Relaxed structures: Pbca HfO2(010) on P-4m2 Si3Ge(112) [diamond structure (110)]

3 cells of HfO2(010) on 2 of Si3Ge(112), with [001] along [1-10]; the film is strained by +4.9% and +2.6% in the plane and −3.2% along its normal. The learned potential PET-MAD placed the film on the substrate, for up to three pairs of terminations. DFT then relaxed up to 6 Å on each side of the interface, with the rest of the substrate held and the rest of the film rigid, and the same atoms of each slab alone.

The interface (24 Ge, 8 H, 48 Hf, 96 O and 72 Si atoms), relaxed in r2SCAN+rVV10:
248
Lattice="5.4703 0 0 0 15.5087 0 0 0 56" pbc="T T F"
H 0.528 3.796 6.637
H 3.625 5.804 6.621
H 0.528 11.55 6.637
H 3.625 13.559 6.621
H 3.58 1.839 6.651
H 0.485 7.722 6.663
H 3.58 9.593 6.651
H 0.485 15.477 6.663
Si 1.407 3.798 7.844
Si 1.407 11.552 7.844
Si 2.723 1.865 7.878
Ge 2.717 5.775 7.861
Si 1.353 7.719 7.88
Si 2.723 9.62 7.878
Ge 2.717 13.53 7.861
Si 1.353 15.473 7.88
Si 4.115 1.853 9.764
Ge 0.006 3.818 9.773
Si 4.096 5.774 9.8
Si 5.467 7.686 9.792
Si 4.115 9.607 9.764
Ge 0.006 11.573 9.773
Si 4.096 13.529 9.8
Si 5.467 15.441 9.792
Ge 2.735 1.874 11.716
Si 1.366 3.836 11.739
Si 2.737 5.747 11.721
Si 1.374 7.663 11.697
Ge 2.735 9.629 11.716
Si 1.366 11.59 11.739
Si 2.737 13.502 11.721
Si 1.374 15.418 11.697
Si 4.103 5.724 13.634
Si 4.103 13.478 13.634
Si 4.103 1.885 13.672
Si 0 3.805 13.653
Ge 0 7.682 13.653
Si 4.103 9.64 13.672
Si 0 11.559 13.653
Ge 0 15.436 13.653
Si 2.735 1.875 15.591
Si 1.368 3.794 15.572
Ge 2.735 5.752 15.591
Si 1.368 7.71 15.611
Si 2.735 9.629 15.591
Si 1.368 11.549 15.572
Ge 2.735 13.507 15.591
Si 1.368 15.465 15.611
Si 4.103 1.865 17.511
Ge 0 3.823 17.53
Si 4.103 5.781 17.549
Si 0 7.7 17.53
Si 4.103 9.619 17.511
Ge 0 11.577 17.53
Si 4.103 13.535 17.549
Si 0 15.454 17.53
Si 1.368 7.69 19.449
Si 1.368 15.444 19.449
Ge 2.735 1.893 19.469
Si 1.368 3.851 19.488
Si 2.735 5.77 19.469
Ge 2.735 9.648 19.469
Si 1.368 11.606 19.488
Si 2.735 13.525 19.469
Si 4.103 1.922 21.426
Si 0 3.841 21.407
Si 4.103 5.76 21.388
Ge 0 7.718 21.407
Si 4.103 9.676 21.426
Si 0 11.595 21.407
Si 4.103 13.514 21.388
Ge 0 15.472 21.407
Si 2.735 1.911 23.346
Si 1.368 3.831 23.326
Ge 2.735 5.789 23.346
Si 2.735 9.666 23.346
Si 1.368 11.585 23.326
Ge 2.735 13.543 23.346
Si 1.368 7.746 23.365
Si 1.368 15.501 23.365
Si 4.132 1.868 25.24
Ge 0.014 3.844 25.284
Si 4.14 5.826 25.276
Si 0.032 7.725 25.317
Si 4.09 9.621 25.265
Ge 5.429 11.6 25.279
Si 4.097 13.583 25.302
Si 0.032 15.484 25.316
Si 1.515 3.864 27.145
Ge 2.805 1.867 27.206
Si 2.795 5.819 27.191
Ge 2.663 9.651 27.179
Si 1.352 11.623 27.201
Si 2.658 13.557 27.17
Si 1.319 7.68 27.317
Si 1.316 15.484 27.318
Si 4.307 2.116 29.046
Si 4.275 5.585 29.011
Si 4.108 9.781 29.019
Si 4.068 13.426 28.999
Si 0.394 3.867 29.157
Si 0.088 11.623 29.152
Ge 0.014 7.832 29.367
Ge 0.011 15.347 29.373
O 3.374 2.567 30.426
O 3.372 5.131 30.419
O 3.182 13.037 30.433
O 3.204 10.144 30.45
O 2.88 0.114 30.653
O 2.823 7.573 30.672
Hf 2.07 3.903 31.473
Hf 1.868 14.3 31.55
Hf 1.879 8.977 31.584
Hf 4.14 6.594 31.739
Hf 4.167 11.632 31.666
Hf 4.147 1.169 31.777
O 0.529 5.178 32.447
O 0.189 2.583 32.483
O 0.341 10.357 32.478
O 0.105 12.933 32.523
O 0.393 0 32.586
O 0.177 7.778 32.6
O 2.961 2.552 32.907
O 3.11 5.166 32.927
O 3.007 10.334 32.939
O 2.928 12.887 32.917
O 3.008 7.781 33.12
O 3.039 15.452 33.12
Hf 4.674 3.915 33.83
Hf 1.435 11.665 33.836
Hf 1.431 1.343 33.886
Hf 1.444 6.488 33.868
Hf 4.608 9.119 33.917
Hf 4.614 14.222 33.904
O 5.078 0.672 34.814
O 0.965 3.255 34.8
O 5.098 5.822 34.776
O 0.952 8.434 34.828
O 5.069 11.022 34.792
O 0.965 13.574 34.81
O 3.699 3.242 35.52
O 2.348 10.996 35.547
O 2.327 0.683 35.602
O 2.36 5.822 35.561
O 3.719 8.43 35.614
O 3.69 13.567 35.575
Hf 4.171 1.306 36.508
Hf 1.874 3.887 36.508
Hf 4.171 6.475 36.508
Hf 1.874 9.056 36.508
Hf 4.171 11.645 36.508
Hf 1.874 14.226 36.508
O 0.373 2.555 37.36
O 0.204 5.14 37.36
O 0.373 7.725 37.36
O 0.204 10.31 37.36
O 0.373 12.895 37.36
O 0.204 15.479 37.36
O 2.939 2.569 37.844
O 3.107 5.155 37.846
O 2.939 7.739 37.844
O 3.107 10.325 37.846
O 2.939 12.908 37.844
O 3.107 15.494 37.846
Hf 1.438 1.237 38.699
Hf 4.612 3.822 38.698
Hf 1.438 6.406 38.699
Hf 4.612 8.991 38.698
Hf 1.438 11.576 38.699
Hf 4.612 14.161 38.698
O 5.069 1.864 39.611
O 0.972 4.449 39.612
O 5.069 7.034 39.611
O 0.972 9.618 39.612
O 5.069 12.203 39.611
O 0.972 14.788 39.612
O 2.335 1.865 40.417
O 3.707 4.449 40.415
O 2.335 7.034 40.417
O 3.707 9.619 40.415
O 2.335 12.204 40.417
O 3.707 14.788 40.415
Hf 4.173 1.238 41.33
Hf 1.878 3.82 41.33
Hf 4.173 6.407 41.33
Hf 1.878 8.989 41.33
Hf 4.173 11.577 41.33
Hf 1.878 14.159 41.33
O 0.203 2.568 42.183
O 0.374 5.152 42.182
O 0.203 7.737 42.183
O 0.374 10.322 42.182
O 0.203 12.907 42.183
O 0.374 15.491 42.182
O 3.108 2.557 42.667
O 2.939 5.141 42.667
O 3.108 7.726 42.667
O 2.939 10.311 42.667
O 3.108 12.896 42.667
O 2.939 15.481 42.667
Hf 1.436 1.303 43.52
Hf 4.611 3.889 43.519
Hf 1.436 6.473 43.52
Hf 4.611 9.058 43.519
Hf 1.436 11.643 43.52
Hf 4.611 14.228 43.519
O 5.06 0.682 44.429
O 0.987 3.266 44.431
O 5.06 5.851 44.429
O 0.987 8.436 44.431
O 5.06 11.021 44.429
O 0.987 13.605 44.431
O 2.356 0.654 45.247
O 3.692 3.239 45.246
O 2.356 5.824 45.247
O 3.692 8.409 45.246
O 2.356 10.993 45.247
O 3.692 13.578 45.246
Hf 4.119 1.289 46.163
Hf 1.93 3.874 46.162
Hf 4.119 6.459 46.163
Hf 1.93 9.043 46.162
Hf 4.119 11.628 46.163
Hf 1.93 14.213 46.162
O 0.272 0.026 46.914
O 0.307 2.61 46.914
O 0.272 5.196 46.914
O 0.307 7.78 46.914
O 0.272 10.365 46.914
O 0.307 12.949 46.914
O 2.879 2.521 47.583
O 3.17 5.105 47.584
O 2.879 7.69 47.583
O 3.17 10.274 47.584
O 2.879 12.86 47.583
O 3.17 15.444 47.584
Hf 1.254 1.214 48.312
Hf 4.795 3.8 48.311
Hf 1.254 6.384 48.312
Hf 4.795 8.97 48.311
Hf 1.254 11.553 48.312
Hf 4.795 14.139 48.311
O 5.362 2.192 49.335
O 0.687 4.776 49.335
O 5.362 7.361 49.335
O 0.687 9.946 49.335
O 5.362 12.531 49.335
O 0.687 15.115 49.335

The strained slab of Pbca HfO2(010) alone (48 Hf and 96 O atoms), relaxed in r2SCAN+rVV10:
144
Lattice="5.4703 0 0 0 15.5087 0 0 0 32" pbc="T T F"
O 2.645 2.172 6.706
O 3.501 4.757 6.707
O 2.645 7.342 6.706
O 3.501 9.926 6.707
O 2.645 12.511 6.706
O 3.501 15.096 6.707
Hf 4.036 1.222 7.703
Hf 2.11 3.806 7.703
Hf 4.036 6.391 7.703
Hf 2.11 8.976 7.703
Hf 4.036 11.561 7.703
Hf 2.11 14.145 7.703
O 0.191 2.519 8.446
O 0.484 5.104 8.447
O 0.191 7.689 8.446
O 0.484 10.273 8.447
O 0.191 12.858 8.446
O 0.484 15.443 8.447
O 3.049 0.029 9.107
O 3.096 2.614 9.107
O 3.049 5.199 9.107
O 3.096 7.784 9.107
O 3.049 10.369 9.107
O 3.096 12.953 9.107
Hf 1.435 1.29 9.855
Hf 4.71 3.875 9.854
Hf 1.435 6.459 9.855
Hf 4.71 9.045 9.854
Hf 1.435 11.629 9.855
Hf 4.71 14.214 9.854
O 5.138 0.655 10.774
O 1.007 3.24 10.774
O 5.138 5.825 10.774
O 1.007 8.409 10.774
O 5.138 10.994 10.774
O 1.007 13.579 10.774
O 2.372 0.685 11.588
O 3.774 3.27 11.588
O 2.372 5.855 11.588
O 3.774 8.439 11.588
O 2.372 11.024 11.588
O 3.774 13.609 11.588
Hf 4.22 1.304 12.494
Hf 1.924 3.885 12.494
Hf 4.22 6.473 12.494
Hf 1.924 9.054 12.494
Hf 4.22 11.643 12.494
Hf 1.924 14.224 12.494
O 0.423 2.553 13.347
O 0.253 5.138 13.347
O 0.423 7.723 13.347
O 0.253 10.308 13.347
O 0.423 12.893 13.347
O 0.253 15.477 13.347
O 2.988 2.567 13.83
O 3.157 5.153 13.832
O 2.988 7.737 13.83
O 3.157 10.323 13.832
O 2.988 12.906 13.83
O 3.157 15.492 13.832
Hf 1.487 1.235 14.685
Hf 4.661 3.82 14.684
Hf 1.487 6.404 14.685
Hf 4.661 8.989 14.684
Hf 1.487 11.574 14.685
Hf 4.661 14.159 14.684
O 5.119 1.862 15.597
O 1.022 4.447 15.598
O 5.119 7.032 15.597
O 1.022 9.617 15.598
O 5.119 12.201 15.597
O 1.022 14.786 15.598
O 2.385 1.863 16.404
O 3.756 4.447 16.402
O 2.385 7.032 16.404
O 3.756 9.617 16.402
O 2.385 12.202 16.404
O 3.756 14.786 16.402
Hf 4.222 1.236 17.317
Hf 1.927 3.818 17.316
Hf 4.222 6.405 17.317
Hf 1.927 8.987 17.316
Hf 4.222 11.575 17.317
Hf 1.927 14.157 17.316
O 0.253 2.566 18.169
O 0.424 5.15 18.169
O 0.253 7.735 18.169
O 0.424 10.32 18.169
O 0.253 12.905 18.169
O 0.424 15.489 18.169
O 3.158 2.555 18.653
O 2.989 5.139 18.653
O 3.158 7.724 18.653
O 2.989 10.309 18.653
O 3.158 12.894 18.653
O 2.989 15.479 18.653
Hf 1.486 1.301 19.506
Hf 4.66 3.887 19.506
Hf 1.486 6.471 19.506
Hf 4.66 9.056 19.506
Hf 1.486 11.64 19.506
Hf 4.66 14.226 19.506
O 5.11 0.68 20.415
O 1.037 3.264 20.417
O 5.11 5.849 20.415
O 1.037 8.434 20.417
O 5.11 11.019 20.415
O 1.037 13.603 20.417
O 2.406 0.652 21.234
O 3.742 3.237 21.233
O 2.406 5.822 21.234
O 3.742 8.407 21.233
O 2.406 10.991 21.234
O 3.742 13.576 21.233
Hf 4.169 1.287 22.149
Hf 1.98 3.872 22.148
Hf 4.169 6.457 22.149
Hf 1.98 9.041 22.148
Hf 4.169 11.626 22.149
Hf 1.98 14.211 22.148
O 0.321 0.024 22.9
O 0.357 2.608 22.901
O 0.321 5.194 22.9
O 0.357 7.778 22.901
O 0.321 10.363 22.9
O 0.357 12.947 22.901
O 2.929 2.518 23.569
O 3.22 5.103 23.57
O 2.929 7.688 23.569
O 3.22 10.272 23.57
O 2.929 12.858 23.569
O 3.22 15.442 23.57
Hf 1.303 1.212 24.298
Hf 4.845 3.798 24.298
Hf 1.303 6.382 24.298
Hf 4.845 8.968 24.298
Hf 1.303 11.552 24.298
Hf 4.845 14.137 24.298
O 5.411 2.19 25.322
O 0.737 4.774 25.321
O 5.411 7.359 25.322
O 0.737 9.944 25.321
O 5.411 12.529 25.322
O 0.737 15.113 25.321
